Relaxed surfaces of TiGe23N32 (R-3m)

Miller indices refer to the conventional cell with roughly a = 11.6 Å, c = 14.2 Å. A slab's termination, or an adsorbate's site, needn't be the most stable one. Unless it was free, the lattice is the bulk crystal's, which may come from another functional.

A (10-11) slab (46 Ge, 64 N and 2 Ti atoms), relaxed in r2SCAN with the first 46 atoms held:
112
Lattice="8.2275 0 0 0.0142 8.2275 0 0 0 30.2062" pbc="T T F"
N 6.118 2.113 11.604
N 4.195 4.039 11.607
N 2 6.238 11.621
N 0.082 8.159 11.562
Ge 1.047 3.095 12.569
Ge 5.145 7.185 12.569
N 4.201 2.118 13.531
N 6.117 4.03 13.531
N 0.082 6.176 13.542
N 2.065 8.156 13.542
Ge 6.189 2.042 13.589
Ge 4.135 4.1 13.599
Ge 2.081 6.157 13.609
Ti 0.028 8.213 13.599
N 6.205 0.043 13.656
N 8.188 2.023 13.656
N 2.153 4.169 13.667
N 4.069 6.081 13.667
Ge 3.125 1.014 14.629
Ge 7.223 5.104 14.629
N 8.188 0.04 15.636
N 6.27 1.961 15.577
N 4.075 4.16 15.591
N 2.152 6.086 15.594
Ge 0.031 2.039 15.655
N 2.016 2.106 15.723
N 0.093 4.026 15.731
Ge 2.084 4.096 15.659
Ge 4.142 6.15 15.659
N 6.132 6.215 15.723
N 4.215 8.141 15.731
Ge 6.203 8.2 15.655
Ge 5.169 3.064 16.682
Ge 1.062 7.178 16.706
N 0.093 2.111 17.643
N 2.02 4.029 17.649
N 4.209 6.214 17.649
N 6.131 8.138 17.643
Ge 2.084 2.038 17.713
Ge 0.028 4.092 17.713
Ge 6.2 6.147 17.713
Ge 4.149 8.206 17.713
N 2.153 0.047 17.782
N 4.075 1.971 17.777
N 6.264 4.156 17.777
N 8.191 6.074 17.782
N 8.152 0.075 7.304
N 6.263 1.968 7.304
N 4.046 4.189 7.304
N 2.156 6.082 7.306
N 1.721 2.4 7.477
N 0.365 3.758 7.471
N 5.839 6.511 7.477
N 4.483 7.869 7.471
Ge 6.307 0.122 7.588
Ge 8.109 1.921 7.588
Ge 2.202 4.237 7.592
Ge 4 6.033 7.592
Ge 5.154 3.079 8.313
Ge 1.047 7.193 8.314
N 2.149 0.077 9.447
N 8.161 6.079 9.447
N 4.043 1.969 9.451
N 0.05 2.095 9.502
Ge 2.051 2.069 9.471
Ge 0.03 4.091 9.466
N 2.032 4.07 9.51
N 6.265 4.188 9.451
N 4.168 6.203 9.51
Ge 6.17 6.18 9.471
Ge 4.15 8.205 9.466
N 6.147 8.181 9.502
Ge 7.206 1.024 10.552
Ge 3.099 5.137 10.575
N 4.048 0.062 11.451
N 2.141 1.979 11.461
Ge 4.126 2.048 11.52
Ge 6.187 4.105 11.52
N 8.173 4.179 11.451
N 6.259 6.09 11.461
Ge 0.012 6.163 11.519
Ge 2.079 8.227 11.519
Ge 7.227 1.002 18.694
Ge 3.112 5.124 18.713
N 4.069 0.039 19.709
N 2.155 1.968 19.725
N 8.195 4.159 19.709
N 6.269 6.076 19.725
Ge 4.135 2.025 19.758
N 6.135 2.096 19.759
N 4.212 4.023 19.774
Ge 6.209 4.096 19.758
Ge 0.02 6.14 19.796
N 2.015 6.223 19.797
N 0.088 8.154 19.803
Ge 2.101 8.218 19.796
Ge 1.084 3.097 20.86
Ge 5.143 7.148 20.86
Ge 6.259 1.972 21.648
Ge 4.102 4.133 21.685
Ge 2.163 6.075 21.706
Ti 8.167 0.06 21.772
N 4.258 2.121 21.768
N 6.113 3.973 21.768
N 0.151 6.155 21.814
N 2.086 8.087 21.814
N 6.245 0.033 21.877
N 8.197 1.982 21.877
N 2.206 4.17 21.929
N 4.068 6.029 21.929
Ge 3.246 0.881 22.93
Ge 7.355 4.983 22.93

A (02-21) slab (69 Ge, 96 N and 3 Ti atoms), relaxed in r2SCAN:
168
Lattice="11.6254 0 0 -5.7927 10.0795 0 0 0 28.9586" pbc="T T F"
Ge 10.188 0.843 7.201
Ge 4.357 0.858 7.195
Ge -1.473 4.161 8.319
Ge 4.351 4.198 8.342
Ge -4.33 9.265 8.34
Ge 1.49 9.305 8.32
N 3.023 0.093 8.507
N 5.7 0.092 8.504
N 8.849 0.098 8.516
N 11.518 0.08 8.519
N 4.363 2.387 8.512
N 10.17 2.363 8.514
N 0.043 5.01 8.506
N 1.503 7.584 8.531
N 2.856 5.072 8.623
N 5.86 5.059 8.6
N 8.676 5.064 8.602
N 7.268 7.549 8.626
N -1.485 7.63 8.703
N 1.461 2.508 8.807
N 7.272 2.506 8.789
N 4.37 7.592 8.8
Ti -0.031 6.738 9.392
Ge 1.43 4.225 9.581
Ge 7.272 4.214 9.577
Ge -2.899 6.729 9.577
Ge 2.888 6.74 9.585
Ge 5.826 6.707 9.576
Ge 0.024 1.695 9.73
Ge 2.9 1.699 9.724
Ge 5.834 1.703 9.723
Ge 8.71 1.698 9.724
Ge -1.418 9.22 9.742
Ge 4.387 9.223 9.747
N 7.284 5.887 10.725
N 4.361 0.838 10.754
N 10.179 0.84 10.77
N 1.494 5.865 10.754
N 1.46 0.901 10.896
N 7.276 0.906 10.887
N 0.076 3.311 10.898
N 2.858 3.287 10.909
N 5.889 3.305 10.904
N 8.667 3.301 10.902
N -1.433 5.958 10.907
N 4.395 5.973 10.912
N -2.79 8.353 10.902
N -0.061 8.389 10.911
N 3.001 8.365 10.909
N 5.752 8.374 10.923
Ge 4.362 4.212 11.54
Ge -1.446 4.216 11.553
Ge -4.323 9.219 11.56
Ge 1.46 9.225 11.561
Ge 1.464 2.535 12.084
Ge 7.276 2.539 12.078
Ge -1.403 7.525 12.059
Ge 4.38 7.536 12.076
Ge 1.486 5.868 12.644
Ge 7.305 5.891 12.636
Ge 4.366 0.812 12.675
Ge 10.18 0.837 12.691
N 0.102 1.727 13.316
N 2.827 1.723 13.317
N 5.904 1.69 13.291
N 8.623 1.738 13.324
N 1.468 4.087 13.318
N 7.308 4.125 13.287
N -2.785 6.771 13.316
N -0.056 6.76 13.318
N 3.021 6.769 13.321
N 5.752 6.767 13.315
N -1.427 9.121 13.326
N 4.386 9.135 13.322
N -1.43 4.194 13.446
N 4.349 4.211 13.409
N -4.33 9.233 13.442
N 1.484 9.229 13.449
Ge 1.465 0.832 14.483
Ge 7.273 0.829 14.484
Ge 2.925 3.343 14.474
Ge 0.02 3.352 14.479
Ti 5.833 3.352 14.479
Ge 8.74 3.362 14.484
Ge -1.425 5.872 14.476
Ge 4.393 5.875 14.475
Ge -2.876 8.392 14.479
Ge 0.029 8.389 14.478
Ge 2.936 8.392 14.479
Ge 5.844 8.394 14.481
N 1.47 2.51 15.513
N 7.316 2.493 15.549
N -1.423 7.551 15.516
N 4.389 7.554 15.51
N -1.428 2.617 15.64
N -2.787 4.982 15.642
N -0.061 4.977 15.642
N 3.043 4.966 15.634
N 1.487 7.649 15.636
N -4.325 7.663 15.632
N -5.697 10.024 15.64
N -2.967 10.013 15.643
N 0.121 10.016 15.643
N 2.852 10.014 15.637
N 4.357 2.579 15.671
N 5.762 5.014 15.668
Ge 4.361 0.813 16.323
Ge 10.179 0.836 16.315
Ge 1.486 5.867 16.268
Ge 7.299 5.892 16.284
Ge -1.424 4.169 16.874
Ge 4.39 4.165 16.881
Ge 1.492 9.248 16.883
Ge -4.349 9.259 16.899
Ge 1.486 2.488 17.406
Ge 7.303 2.492 17.419
Ge -1.429 7.565 17.398
Ge 4.413 7.559 17.397
N 7.271 0.731 18.046
N 8.808 3.417 18.05
N 0.121 8.41 18.035
N 2.872 8.419 18.05
N 5.933 8.395 18.048
N 1.473 0.747 18.052
N -0.036 3.393 18.061
N 2.999 3.403 18.057
N 5.776 3.399 18.055
N -1.42 5.803 18.063
N 4.389 5.798 18.071
N -2.962 8.43 18.057
N 4.382 0.817 18.234
N 10.171 0.839 18.204
N 1.487 5.864 18.189
N 7.304 5.866 18.205
Ge -2.86 5.005 19.235
Ge 0.016 5.009 19.229
Ge 2.956 5.006 19.235
Ge 5.832 5.002 19.236
Ge -4.334 7.564 19.217
Ge 1.486 7.561 19.212
Ge -1.39 2.479 19.378
Ge 4.394 2.49 19.381
Ge 2.984 10.044 19.374
Ge -2.853 10.055 19.382
Ge 0.047 10.077 19.383
Ti -5.722 10.046 19.566
N -1.421 4.196 20.152
N 4.393 4.198 20.17
N 1.503 9.192 20.159
N 8.809 1.632 20.336
N -4.267 9.154 20.255
N -1.395 9.235 20.333
N 2.99 1.64 20.357
N 5.806 1.646 20.358
N 1.496 4.341 20.444
N 7.303 4.317 20.447
N 0.148 6.624 20.44
N 2.817 6.606 20.442
N 4.37 9.199 20.428
N -0.003 1.694 20.452
N -2.982 6.611 20.451
N 5.965 6.612 20.455
Ge 1.513 2.543 20.64
Ge 7.315 2.507 20.616
Ge -1.422 7.519 20.619
Ge 4.383 7.478 20.639
Ge 7.309 5.846 21.764
Ge 1.477 5.861 21.757

A (10-11) slab (46 Ge, 64 N and 2 Ti atoms), relaxed in r2SCAN with the first 46 atoms held:
112
Lattice="8.2275 0 0 0.0142 8.2275 0 0 0 30.2037" pbc="T T F"
N 4.201 2.118 12.426
N 6.117 4.03 12.426
N 0.082 6.176 12.437
N 2.065 8.156 12.437
Ge 6.189 2.042 12.485
Ge 4.135 4.1 12.494
Ge 2.081 6.157 12.504
Ti 0.028 8.213 12.494
N 6.205 0.043 12.552
N 8.188 2.023 12.552
N 2.153 4.169 12.563
N 4.069 6.081 12.563
Ge 3.125 1.014 13.524
Ge 7.223 5.104 13.524
N 8.188 0.04 14.532
N 6.27 1.961 14.473
N 4.075 4.16 14.486
N 2.152 6.086 14.489
Ge 0.031 2.039 14.551
N 2.016 2.106 14.618
N 0.093 4.026 14.626
Ge 2.084 4.096 14.554
Ge 4.142 6.15 14.554
N 6.132 6.215 14.618
N 4.215 8.141 14.626
Ge 6.203 8.2 14.551
Ge 5.169 3.064 15.577
Ge 1.062 7.178 15.601
N 0.093 2.111 16.538
N 2.02 4.029 16.544
N 4.209 6.214 16.544
N 6.131 8.138 16.538
Ge 2.084 2.038 16.608
Ge 0.028 4.092 16.608
Ge 6.2 6.147 16.608
Ge 4.149 8.206 16.608
N 2.153 0.047 16.678
N 4.075 1.971 16.672
N 6.264 4.156 16.672
N 8.191 6.074 16.678
Ge 7.223 1.007 17.615
Ge 3.115 5.121 17.639
N 4.069 0.044 18.59
N 2.152 1.97 18.598
N 8.191 4.159 18.59
N 6.268 6.079 18.598
Ge 5.126 3.107 7.26
Ge 1.061 7.178 7.258
N 0.108 2.147 8.26
N 1.984 4.02 8.281
N 4.219 6.251 8.281
N 6.094 8.123 8.26
N 2.166 0.088 8.412
N 4.03 1.959 8.418
N 6.276 4.201 8.418
N 8.15 6.061 8.412
Ge 2.011 2.113 8.512
Ge 0.076 4.049 8.505
Ge 6.125 6.22 8.512
Ge 4.193 8.159 8.505
Ge 7.208 1.021 9.297
Ge 3.101 5.135 9.333
N 4.054 0.058 10.409
N 2.137 1.983 10.421
Ge 4.135 2.055 10.431
Ge 6.179 4.096 10.431
N 8.177 4.174 10.409
N 6.255 6.094 10.421
Ge 0.019 6.17 10.431
N 0.08 8.161 10.428
Ge 2.072 8.219 10.431
N 6.119 2.113 10.471
N 4.196 4.039 10.479
N 1.999 6.239 10.492
Ge 1.048 3.096 11.491
Ge 5.144 7.185 11.491
Ge 4.143 2.034 18.683
N 6.129 2.102 18.738
N 4.216 4.019 18.742
Ge 6.201 4.088 18.683
Ge 0.022 6.156 18.683
N 0.091 8.15 18.723
Ge 2.086 8.216 18.683
N 2.008 6.231 18.751
Ge 1.062 3.076 19.631
Ge 5.164 7.171 19.631
N 0.009 2.017 20.693
Ge 6.235 1.996 20.714
N 4.233 2.112 20.748
N 6.123 3.998 20.748
N 2.149 4.119 20.696
Ge 4.142 4.093 20.737
Ge 2.131 6.107 20.727
N 4.119 6.086 20.696
N 6.224 8.222 20.693
N 0.132 6.159 20.77
N 2.082 8.107 20.77
Ti 0.073 8.168 20.795
Ge 3.134 1.008 21.895
Ge 7.229 5.095 21.895
Ge 0.156 2.189 22.599
Ge 1.967 3.957 22.617
Ge 4.281 6.268 22.617
Ge 6.052 8.075 22.599
N 6.521 1.71 22.704
N 3.801 4.434 22.74
N 2.441 5.796 22.723
N 7.831 0.397 22.754
N 2.006 2.112 22.892
N 0.12 4.015 22.929
N 6.126 6.225 22.892
N 4.226 8.114 22.929

A (11-20) slab (46 Ge, 64 N and 2 Ti atoms), relaxed in r2SCAN with the first 56 atoms held:
112
Lattice="8.2275 0 0 -0.0283 11.6254 0 0 0 25.0076" pbc="T T F"
Ge 0 0 10.278
N 1.992 0.09 10.278
Ge 5.141 1.456 10.278
N 1.988 2.812 10.278
Ge 0.003 2.907 10.278
N 6.242 3.017 10.278
Ge 3.097 4.358 10.278
N 6.176 5.732 10.278
Ti -0.014 5.813 10.278
N 2.023 5.894 10.278
Ge 5.103 7.268 10.278
N 1.957 8.608 10.278
Ge 8.197 8.718 10.278
N 6.211 8.814 10.278
Ge 3.058 10.169 10.278
N 6.207 11.535 10.278
N 0.065 1.449 11.631
N 8.134 10.176 11.631
Ge 2.056 1.451 11.732
N 8.159 4.333 11.679
Ge 6.16 4.367 11.74
N 0.04 7.293 11.679
Ge 2.039 7.259 11.74
Ge 6.143 10.174 11.732
N 4.046 1.454 11.825
N 4.173 4.355 11.835
N 4.026 7.271 11.835
N 4.153 10.172 11.825
Ge 4.114 0 13.185
N 2.124 0.091 13.186
Ge 7.194 1.468 13.173
N 2.125 2.809 13.19
Ge 4.107 2.906 13.189
N 6.088 3.004 13.188
Ge 1.019 4.345 13.206
N 6.09 5.721 13.192
Ge 4.1 5.813 13.193
N 2.109 5.904 13.192
Ge 7.18 7.28 13.206
N 2.111 8.622 13.188
Ge 4.093 8.719 13.189
N 6.074 8.816 13.19
Ge 1.005 10.158 13.173
N 6.076 11.534 13.186
N 4.041 1.458 14.543
N 4.159 10.167 14.543
Ge 2.053 1.446 14.638
N 4.167 4.359 14.554
Ge 6.157 4.361 14.647
Ge 2.042 7.264 14.647
N 4.032 7.267 14.554
Ge 6.146 10.179 14.638
N 0.054 1.48 14.699
N 8.149 4.363 14.747
N 0.051 7.262 14.747
N 8.145 10.145 14.699
Ge 7.12 1.418 6.953
Ge 1.079 10.208 6.953
N 5.869 2.96 7.224
N 2.33 8.665 7.224
N 2.335 0.049 7.295
N 2.271 2.827 7.288
N 5.941 5.763 7.309
N 2.258 5.863 7.309
N 5.928 8.798 7.288
N 5.864 11.576 7.295
Ge 4.104 2.868 7.648
Ge 1.381 4.322 7.626
Ge 6.818 7.303 7.626
Ge 4.095 8.757 7.648
Ge 4.114 0 7.671
Ge 4.1 5.813 7.678
Ge 6.251 4.233 8.604
Ge 1.948 7.392 8.604
Ge 1.914 1.341 8.669
N 8.17 4.34 8.748
N 0.029 7.285 8.748
Ge 6.285 10.284 8.669
N 3.967 1.464 8.842
N 4.219 4.352 8.793
N 3.98 7.273 8.793
N 4.233 10.162 8.842
N 0.047 1.459 8.918
N 8.152 10.166 8.918
N 1.989 2.899 16.024
N 6.233 2.902 16.029
N 1.966 8.723 16.029
N 6.211 8.727 16.024
Ge 5.059 1.486 16.101
Ge 0 2.895 16.126
Ge 3.152 4.328 16.11
Ge 5.048 7.298 16.11
Ge 8.199 8.731 16.126
Ge 3.141 10.14 16.101
N 6.043 5.734 16.243
N 2.156 5.891 16.243
N 2.222 0.092 16.268
Ge -0.014 5.813 16.32
N 5.977 11.533 16.268
Ti 0 0 16.427
Ge 2.24 1.624 17.39
Ge 6.039 4.203 17.381
Ge 2.16 7.422 17.381
Ge 5.959 10.002 17.39
N 0.39 1.492 17.549
N 7.924 4.303 17.477
N 0.275 7.322 17.477
N 7.809 10.133 17.549
N 4.087 2.188 17.667
N 4.164 3.657 17.666
N 4.035 7.969 17.666
N 4.112 9.437 17.667

A (01-12) slab (46 Ge, 64 N and 2 Ti atoms), relaxed in r2SCAN with the first 44 atoms held:
112
Lattice="8.2275 0 0 0 11.6455 0 0 0 26.5079" pbc="T T F"
Ge 5.145 0 11.799
N 0.082 1.401 11.774
Ge 2.081 1.462 11.808
N 4.069 1.557 11.796
Ge 7.223 2.928 11.786
N 4.075 4.276 11.8
Ge 2.084 4.369 11.803
N 0.093 4.469 11.805
Ge 5.169 5.823 11.798
N 0.093 7.176 11.805
Ge 2.084 7.277 11.803
N 4.075 7.369 11.8
Ge 7.223 8.718 11.786
N 4.069 10.088 11.796
N 0.082 10.244 11.774
Ge 2.081 10.183 11.808
N 2.065 0 13.173
N 2.152 2.915 13.163
N 2.02 5.823 13.164
N 2.152 8.731 13.163
Ti 0.028 0 13.254
N 6.219 0 13.335
Ge 4.142 2.915 13.254
N 6.132 2.915 13.345
Ge 0.028 5.823 13.254
N 6.264 5.823 13.344
Ge 4.142 8.73 13.254
N 6.132 8.731 13.345
Ge 3.139 0 14.709
N 8.202 1.401 14.734
Ge 6.203 1.462 14.7
N 4.215 1.557 14.712
Ge 1.062 2.928 14.722
N 4.209 4.276 14.708
Ge 6.2 4.369 14.705
N 8.191 4.469 14.703
Ge 3.115 5.823 14.71
N 8.191 7.176 14.703
Ge 6.2 7.277 14.705
N 4.209 7.369 14.708
Ge 1.062 8.718 14.722
N 4.215 10.088 14.712
Ge 6.203 10.183 14.7
N 8.202 10.244 14.734
N 2.193 2.515 7.297
N 5.85 2.848 7.438
Ti 0.195 5.811 7.38
N 1.944 5.921 7.501
N 6.366 5.899 7.495
Ge 3.919 2.857 7.651
Ge 6.163 4.385 8.544
Ge 1.133 2.835 8.748
N 8.198 4.374 8.779
N 8.092 7.256 8.795
N 8.142 1.426 8.865
N 4.312 1.474 8.934
Ge 6.31 1.699 8.915
N 4.166 4.311 8.891
Ge 3.102 5.876 8.86
Ge 6.049 7.047 8.911
N 4.218 7.335 8.924
N 4.329 10.144 8.882
N 8.051 10.253 8.86
Ge 0.748 8.749 9.191
Ge 6.196 10.197 9.225
Ge 3.372 11.628 9.171
Ge 0.053 0.122 10.199
Ge 4.097 8.643 10.23
N 6.091 8.676 10.249
N 6.301 0.061 10.263
N 6.11 2.96 10.292
Ge 0.008 5.717 10.308
N 6.289 5.784 10.285
N 2.186 2.896 10.441
Ge 4.174 2.989 10.39
N 2.136 8.767 10.404
N 2.005 11.616 10.413
N 1.981 5.838 10.452
N 6.328 0.014 16.05
N 6.134 2.945 16.113
N 6.267 5.789 16.112
N 6.09 8.713 16.069
Ge 4.106 8.814 16.128
Ge 0.085 11.541 16.129
N 2.176 8.774 16.219
N 2.013 11.598 16.212
Ge 4.184 2.803 16.301
N 2.205 2.858 16.256
N 1.978 5.876 16.251
Ge 8.223 5.928 16.295
Ge 7.509 2.922 17.331
Ge 2.091 4.368 17.292
Ge 4.906 5.8 17.345
Ge 2.208 1.216 17.585
N 0.217 1.429 17.586
N 4.043 1.474 17.613
N 3.953 4.313 17.639
N 0.227 4.414 17.627
N 0.141 7.251 17.613
N 3.967 7.294 17.575
Ge 1.974 7.509 17.586
N 0.073 10.2 17.696
N 4.113 10.172 17.687
Ge 5.265 0.082 17.757
Ge 7.145 8.643 17.756
Ge 2.094 10.186 18.028
Ge 8.051 0.05 18.873
Ge 4.363 8.675 18.869
N 1.762 0.082 19.082
N 2.428 8.643 19.08
N 6.32 0.388 19.202
N 6.09 8.33 19.203
